Relaxed structures: P63/mmc AuSn(0001) on R-3m PtCoO2(0001)

3 cells of AuSn(0001) on 7 of PtCoO2(0001), with [01-10] along [41-50]; the film is strained by −0.8% and −0.8% in the plane and +1.0% along its normal. The learned potential PET-MAD placed the film on the substrate, for up to three pairs of terminations. DFT then relaxed up to 6 Å on each side of the interface, with the rest of the substrate held and the rest of the film rigid, and the same atoms of each slab alone.

The strained slab of P63/mmc AuSn(0001) alone (15 Au and 15 Sn atoms), relaxed in r2SCAN+rVV10:
30
Lattice="-1.4077 7.3145 0 -5.6307 -4.8763 0 0 0 25.6" pbc="T T F"
Sn -2.699 -0.041 6.508
Sn -5.515 3.209 6.508
Sn -1.292 4.022 6.508
Au -4.576 -1.667 7.761
Au -3.169 2.397 7.761
Au -1.761 6.46 7.761
Sn -5.054 0.774 9.171
Sn -0.831 1.587 9.171
Sn -3.647 4.838 9.171
Au -4.585 -1.664 10.639
Au -3.178 2.4 10.639
Au -1.77 6.463 10.639
Sn -2.7 -0.041 12.043
Sn -5.515 3.21 12.043
Sn -1.292 4.023 12.043
Au -4.577 -1.666 13.454
Au -3.169 2.397 13.454
Au -1.761 6.461 13.454
Sn -5.041 0.774 14.887
Sn -0.818 1.587 14.887
Sn -3.633 4.838 14.887
Au -4.571 -1.662 16.264
Au -3.164 2.402 16.264
Au -1.756 6.466 16.264
Sn -2.702 -0.042 17.901
Sn -5.517 3.208 17.901
Sn -1.294 4.021 17.901
Au -4.58 -1.67 19.098
Au -3.172 2.393 19.098
Au -1.765 6.457 19.098

The interface (15 Au, 14 Co, 28 O, 14 Pt and 15 Sn atoms), relaxed in r2SCAN+rVV10:
86
Lattice="-1.4077 7.3145 0 -5.6307 -4.8763 0 0 0 38.4" pbc="T T F"
O -5.628 -1.626 7.008
O -2.813 -1.626 7.008
O -4.221 0.813 7.008
O -1.405 0.813 7.008
O -5.628 3.251 7.008
O -2.813 3.251 7.008
O -1.405 5.689 7.008
Co -5.629 -3.252 7.878
Co -4.221 -0.813 7.878
Co -1.406 -0.813 7.878
Co -5.629 1.625 7.878
Co -2.814 1.625 7.878
Co -4.221 4.063 7.878
Co -1.406 4.063 7.878
O -4.221 -2.44 8.875
O -5.629 -0.002 8.875
O -2.814 -0.002 8.875
O -7.037 2.436 8.875
O -4.221 2.436 8.875
O -1.406 2.436 8.875
O -2.814 4.874 8.875
Pt -4.223 -2.439 10.845
Pt -5.631 -0.001 10.845
Pt -2.816 -0.001 10.845
Pt -4.223 2.437 10.845
Pt -1.408 2.437 10.845
Pt -2.816 4.875 10.845
Pt -1.408 7.313 10.845
O -4.227 -2.447 12.847
O -5.63 0 12.846
O -2.82 0.001 12.845
O -0.003 0.003 12.847
O -1.416 2.439 12.847
O -2.819 4.875 12.845
O -4.226 2.437 12.853
Co -5.636 -1.63 13.81
Co -2.817 -1.627 13.813
Co -4.223 0.811 13.823
Co -1.415 0.81 13.818
Co -5.636 3.251 13.826
Co -2.82 3.253 13.824
Co -1.415 5.692 13.813
O -5.646 -3.259 14.773
O -4.225 -0.823 14.761
O -1.416 -0.811 14.777
O -5.638 1.609 14.783
O -2.814 1.629 14.787
O -4.233 4.076 14.786
O -1.402 4.077 14.761
Pt -4.221 -0.772 16.848
Pt -5.602 -3.261 16.91
Pt -2.828 1.619 16.914
Pt -5.663 1.667 16.875
Pt -4.198 4.026 16.914
Pt -1.419 4.072 16.861
Pt -1.426 -0.811 16.956
Sn -5.547 -1.643 18.975
Au -2.699 3.504 19.137
Au -3.261 0.146 19.157
Au -5.674 3.011 19.17
Sn -2.163 6.225 19.461
Sn -3.935 2.005 20.981
Au -4.422 -2.404 21.304
Au -1.506 3.739 21.63
Au -2.372 -0.483 21.703
Sn -0.675 1.213 22.95
Sn -5.18 0.318 23.096
Sn -3.84 4.324 23.15
Au -2.857 -0.554 24.484
Au -5.673 2.697 24.484
Au -1.45 3.51 24.484
Sn -4.734 -2.18 25.895
Sn -3.327 1.884 25.895
Sn -1.919 5.948 25.895
Au -2.857 -0.553 27.309
Au -5.673 2.698 27.309
Au -1.449 3.51 27.309
Sn -5.203 0.259 28.748
Sn -0.98 1.071 28.748
Sn -3.795 4.322 28.748
Au -2.855 -0.552 30.208
Au -5.67 2.699 30.208
Au -1.447 3.512 30.208
Sn -4.731 -2.177 31.436
Sn -3.324 1.887 31.436
Sn -1.916 5.951 31.436

The strained slab of P63/mmc AuSn(0001) alone (15 Au and 15 Sn atoms), relaxed in r2SCAN+rVV10:
30
Lattice="-1.4077 7.3145 0 -5.6307 -4.8763 0 0 0 25.92" pbc="T T F"
Sn -1.513 3.365 6.574
Sn -3.072 0.47 6.876
Au -2.707 5.605 7.728
Au -4.666 -1.624 7.846
Au -0.584 0.958 8.196
Au -5.592 1.074 8.168
Sn -4.46 3.518 8.252
Au -1.48 3.576 9.48
Au -2.915 -0.292 9.608
Sn -5.298 0.415 10.928
Sn -0.934 1.151 10.964
Sn -3.893 4.324 11.029
Au -2.916 -0.503 12.322
Au -5.731 2.748 12.322
Au -1.508 3.56 12.322
Sn -4.793 -2.129 13.733
Sn -3.385 1.935 13.733
Sn -1.977 5.999 13.733
Au -2.916 -0.502 15.147
Au -5.731 2.749 15.147
Au -1.508 3.561 15.147
Sn -5.261 0.31 16.586
Sn -1.038 1.122 16.586
Sn -3.853 4.373 16.586
Au -2.913 -0.501 18.046
Au -5.729 2.75 18.046
Au -1.506 3.563 18.046
Sn -4.79 -2.126 19.273
Sn -3.382 1.938 19.273
Sn -1.974 6.001 19.273

The interface (15 Au, 14 Co, 28 O, 14 Pt and 15 Sn atoms), relaxed in r2SCAN+rVV10:
86
Lattice="-1.4077 7.3145 0 -5.6307 -4.8763 0 0 0 38.4" pbc="T T F"
Pt -5.627 -4.852 7.002
Pt -4.219 -2.414 7.002
Pt -5.627 0.025 7.002
Pt -2.811 0.025 7.002
Pt -4.219 2.463 7.002
Pt -1.404 2.463 7.002
Pt -2.811 4.901 7.002
O -5.629 -4.873 9.108
O -4.221 -2.435 9.108
O -5.629 0.003 9.108
O -2.813 0.003 9.108
O -4.221 2.441 9.108
O -1.406 2.441 9.108
O -2.813 4.879 9.108
Co -5.629 -1.623 10.044
Co -2.814 -1.623 10.044
Co -4.222 0.815 10.044
Co -1.406 0.815 10.044
Co -5.629 3.253 10.044
Co -2.814 3.253 10.044
Co -1.406 5.691 10.044
O -5.629 -3.249 11.005
O -4.221 -0.811 11.005
O -1.406 -0.811 11.005
O -5.629 1.628 11.005
O -2.814 1.628 11.005
O -4.221 4.066 11.005
O -1.406 4.066 11.005
Pt -5.643 -3.263 12.99
Pt -4.228 -0.792 12.99
Pt -1.409 -0.824 13.01
Pt -5.64 1.635 13.01
Pt -2.815 1.628 12.999
Pt -4.204 4.062 12.99
Pt -1.396 4.071 13.01
O -5.659 -3.272 14.97
O -4.232 -0.777 14.97
O -1.409 -0.836 15.019
O -5.654 1.638 15.019
O -2.817 1.627 14.992
O -4.191 4.054 14.97
O -1.388 4.077 15.019
Co -4.225 -2.437 15.847
Co -5.609 0.007 15.989
Co -2.825 -0.003 15.955
Co -0.018 0.019 15.988
Co -4.224 2.449 15.954
Co -1.402 2.434 15.956
Co -2.824 4.855 15.988
O -5.561 -1.658 16.92
O -2.882 -1.668 16.92
O -5.639 3.33 16.919
O -4.16 0.853 16.977
O -1.475 0.85 16.978
O -2.816 3.178 16.977
O -1.409 5.691 16.987
Sn -4.226 -2.434 18.63
Sn -2.819 1.629 18.657
Sn -1.412 5.693 19.078
Au -2.418 -0.776 20.06
Au -5.114 2.485 20.058
Au -0.948 3.185 20.059
Sn -4.666 -0.014 21.587
Sn -0.456 0.837 21.594
Sn -3.298 4.048 21.599
Au -2.286 -0.828 22.934
Au -5.154 2.406 22.937
Au -0.92 3.271 22.937
Sn -4.197 -2.446 24.362
Sn -2.789 1.617 24.362
Sn -1.381 5.681 24.362
Au -2.32 -0.821 25.773
Au -5.135 2.43 25.773
Au -0.912 3.243 25.773
Sn -4.669 -0.013 27.206
Sn -0.446 0.8 27.206
Sn -3.261 4.051 27.206
Au -2.325 -0.825 28.583
Au -5.141 2.426 28.583
Au -0.918 3.238 28.583
Sn -4.195 -2.444 30.22
Sn -2.787 1.62 30.22
Sn -1.38 5.683 30.22
Au -2.316 -0.818 31.416
Au -5.131 2.433 31.416
Au -0.908 3.246 31.416
